Relaxed surfaces of ZrHf5N4 (Pmmm)

Miller indices refer to the conventional cell with roughly a = 3.2 Å, b = 9.6 Å, c = 4.5 Å. A slab's termination, or an adsorbate's site, needn't be the most stable one. Unless it was free, the lattice is the bulk crystal's, which may come from another functional.

A (001) slab (15 Hf, 12 N and 3 Zr atoms), relaxed in r2SCAN with the first 10 atoms held:
30
Lattice="3.2365 0 0 0 9.8211 0 0 0 26.0559" pbc="T T F"
Hf 1.618 1.752 11.922
N 0 3.305 11.922
Hf 1.618 4.911 11.922
N 0 6.516 11.922
Hf 1.618 8.069 11.922
Zr 0 0 14.134
N 1.618 1.658 14.134
Hf 0 3.176 14.134
Hf 0 6.645 14.134
N 1.618 8.163 14.134
N 0 3.259 7.389
N 0 6.562 7.389
Hf 1.618 1.811 7.558
Hf 1.618 8.01 7.558
Hf 1.618 4.911 7.705
N 1.618 1.649 9.693
Hf 0 3.193 9.727
Hf 0 6.628 9.727
N 1.618 8.172 9.693
Zr 0 0 9.772
Hf 1.618 1.735 16.329
Hf 1.618 4.911 16.302
Hf 1.618 8.086 16.329
N 0 3.307 16.359
N 0 6.514 16.359
Zr 0 0 18.366
Hf 0 3.137 18.503
Hf 0 6.684 18.503
N 1.618 1.718 18.657
N 1.618 8.104 18.657

A (011) slab (15 Hf, 12 N and 3 Zr atoms), relaxed in r2SCAN:
30
Lattice="3.2365 0 0 0 10.7709 0 0 0 25.673" pbc="T T F"
Hf 0 1.943 7.593
Hf 1.618 7.294 7.615
N 1.618 0.57 8.03
N 0 5.877 8.043
Hf 1.618 4.472 8.726
Zr 0 9.865 8.737
N 0 2.948 9.437
N 1.618 8.289 9.453
Hf 1.618 1.543 10.136
Hf 0 6.914 10.146
Hf 0 3.79 11.514
Hf 1.618 9.156 11.518
N 1.618 2.432 12.164
N 0 7.767 12.191
Zr 0 0.908 12.836
Hf 1.618 6.293 12.836
N 0 4.819 13.482
N 1.618 10.154 13.509
Hf 1.618 3.43 14.155
Hf 0 8.796 14.159
Hf 1.618 0.273 15.537
Hf 0 5.673 15.527
N 1.618 4.297 16.22
N 0 9.638 16.236
Zr 0 2.722 16.936
Hf 1.618 8.114 16.947
N 1.618 1.246 17.643
N 0 6.709 17.63
Hf 1.618 5.293 18.058
Hf 0 10.644 18.079

A (130) slab (25 Hf, 20 N and 5 Zr atoms), relaxed in r2SCAN:
50
Lattice="4.4223 0 0 0 13.8104 0 0 0 24.3688" pbc="T T F"
N 2.211 13.717 7.446
N 2.211 4.58 7.488
N 0 6.872 7.498
N 0 11.418 7.482
Hf 2.211 6.778 7.625
Hf 0 13.639 7.59
Zr 2.211 2.232 7.678
Hf 0 4.693 7.726
Hf 0 9.133 7.713
Hf 2.211 11.553 7.709
Hf 2.211 4.567 9.809
Hf 0 11.449 9.81
N 2.211 2.327 9.893
Hf 0 2.354 9.916
N 0 4.611 9.918
Hf 0 6.895 9.921
N 0 9.192 9.884
Hf 2.211 9.239 9.932
N 2.211 11.485 9.885
Zr 2.211 13.801 9.9
Hf 2.211 2.259 12.087
Hf 0 9.147 12.094
N 2.211 0.027 12.189
N 0 2.364 12.191
Hf 0 4.63 12.184
N 0 6.895 12.178
N 2.211 9.232 12.18
Zr 2.211 11.535 12.184
Hf 0 0.112 12.275
Hf 2.211 7 12.281
Hf 2.211 0.02 14.437
Hf 0 2.365 14.448
N 0 0.068 14.484
N 0 4.648 14.451
Hf 0 6.905 14.453
N 2.211 6.933 14.476
Zr 2.211 9.269 14.469
N 2.211 11.585 14.484
Hf 2.211 4.693 14.56
Hf 0 11.621 14.559
Hf 0 4.566 16.643
Hf 0 0.127 16.656
Hf 2.211 2.481 16.744
Zr 2.211 7.027 16.691
Hf 2.211 11.517 16.66
Hf 0 9.431 16.779
N 0 2.388 16.871
N 2.211 4.68 16.881
N 2.211 9.353 16.923
N 0 11.652 16.887

A (120) slab (40 Hf, 32 N and 8 Zr atoms), relaxed in r2SCAN:
80
Lattice="4.4223 0 0 0 23.5248 0 0 0 25.8094" pbc="T T F"
Zr 2.211 23.179 7.594
N 2.211 9.161 7.827
Hf 0 9.134 7.911
N 2.211 21.064 7.915
Hf 0 21.058 8.073
N 0 7.073 8.295
N 0 18.88 8.419
Hf 2.211 7.173 8.528
Hf 2.211 19.034 8.613
Hf 0 4.921 9.002
Hf 0 16.751 9.069
Hf 2.211 2.61 9.191
N 0 14.529 9.231
N 0 2.744 9.296
Hf 2.211 14.492 9.362
N 2.211 12.342 9.643
N 2.211 0.483 9.682
Hf 0 0.556 9.694
Hf 0 12.436 9.773
Zr 2.211 10.061 9.983
Zr 2.211 21.724 10.259
Hf 0 7.637 10.571
N 2.211 7.695 10.617
Hf 0 19.408 10.698
N 2.211 19.447 10.743
N 0 5.401 11.115
Hf 2.211 5.487 11.149
N 0 17.224 11.209
Hf 2.211 17.263 11.241
Hf 0 3.166 11.589
Hf 0 14.982 11.636
Hf 2.211 0.866 11.887
N 0 12.724 11.933
Hf 2.211 12.694 11.915
N 0 0.966 11.98
N 2.211 10.471 12.322
Hf 0 10.561 12.42
N 2.211 22.237 12.477
Hf 0 22.329 12.543
Zr 2.211 8.208 12.836
Zr 2.211 19.955 12.973
Hf 0 5.833 13.267
N 2.211 5.925 13.332
Hf 0 17.602 13.39
N 2.211 17.692 13.487
N 0 3.672 13.829
Hf 2.211 3.772 13.923
N 0 15.439 13.876
Hf 2.211 15.469 13.895
Hf 0 1.472 14.221
Hf 0 13.181 14.174
N 0 10.939 14.601
Hf 2.211 10.9 14.569
Hf 2.211 22.676 14.661
N 0 22.762 14.694
N 2.211 8.716 15.066
Hf 0 8.755 15.111
Hf 0 20.525 15.239
N 2.211 20.467 15.192
Zr 2.211 6.438 15.55
Zr 2.211 18.102 15.827
Hf 0 15.727 16.036
Hf 0 4.082 16.116
N 2.211 4.155 16.128
N 2.211 15.821 16.166
Hf 2.211 13.671 16.447
N 0 1.894 16.513
Hf 2.211 2.028 16.618
N 0 13.634 16.578
Hf 0 11.412 16.741
Hf 0 23.242 16.807
Hf 2.211 9.129 17.197
Hf 2.211 20.99 17.282
N 0 9.283 17.39
N 0 21.09 17.514
Hf 0 7.105 17.736
N 2.211 7.099 17.894
Hf 0 19.029 17.898
N 2.211 19.002 17.982
Zr 2.211 4.984 18.215

A (001) slab (30 Hf, 24 N and 6 Zr atoms), relaxed in r2SCAN:
60
Lattice="3.2365 0 0 0 19.6422 0 0 0 28.267" pbc="T T F"
N 0 3.329 7.449
N 0 6.492 7.449
Hf 1.618 1.886 7.589
Hf 1.618 7.935 7.589
Hf 1.618 4.911 7.802
N 1.618 11.643 9.596
N 1.618 17.82 9.596
N 1.618 1.587 9.657
N 1.618 8.235 9.657
Zr 0 9.966 9.652
Zr 0 19.497 9.652
Hf 0 3.137 9.776
Hf 0 6.684 9.776
Hf 0 13.075 9.773
Hf 0 16.388 9.773
Hf 1.618 1.694 11.9
Hf 1.618 4.911 11.927
Hf 1.618 8.127 11.9
Hf 1.618 11.555 11.911
N 0 13.119 11.921
N 0 16.344 11.921
Hf 1.618 17.908 11.911
N 0 3.291 11.952
N 0 6.53 11.952
Hf 1.618 14.732 12.026
Zr 0 0 14.134
N 1.618 1.639 14.134
Hf 0 3.148 14.132
Hf 0 6.673 14.132
N 1.618 8.182 14.134
Zr 0 9.821 14.134
N 1.618 11.461 14.133
Hf 0 12.97 14.136
Hf 0 16.494 14.136
N 1.618 18.003 14.133
Hf 1.618 4.911 16.241
N 0 3.298 16.346
N 0 6.523 16.346
N 0 13.112 16.315
Hf 1.618 14.732 16.34
N 0 16.351 16.315
Hf 1.618 1.734 16.356
Hf 1.618 8.087 16.356
Hf 1.618 11.515 16.367
Hf 1.618 17.948 16.367
Hf 0 3.254 18.494
Hf 0 6.567 18.494
Hf 0 12.958 18.491
Hf 0 16.505 18.491
Zr 0 0.145 18.615
Zr 0 9.676 18.615
N 1.618 11.408 18.61
N 1.618 18.056 18.61
N 1.618 1.822 18.671
N 1.618 7.999 18.671
Hf 1.618 14.732 20.465
Hf 1.618 11.707 20.678
Hf 1.618 17.756 20.678
N 0 13.15 20.818
N 0 16.313 20.818
